Relaxed structures from a DFT study of gaseous MeCpH; name: 1-methylcyclopentadiene

They can include metastable forms and fragments. An ion may have rearranged or come apart. Learned potentials proposed many of the starting structures.

The cation of the molecule with SMILES CC1=CC=CC1 (6 C and 8 H atoms, charge +1, doublet), relaxed in ωB97X-D3(BJ):
14
pbc="F F F"
C -1.962 0.122 -0.262
C -0.501 0.122 -0.074
C 0.357 1.241 -0.087
C 1.685 0.824 0.125
C 1.71 -0.563 0.278
C 0.325 -1.109 0.164
H -2.372 1.132 -0.39
H -2.218 -0.493 -1.144
H -2.451 -0.373 0.596
H 0.029 2.272 -0.24
H 2.557 1.481 0.163
H 2.603 -1.169 0.456
H 0.228 -1.839 -0.661
H 0.01 -1.648 1.076
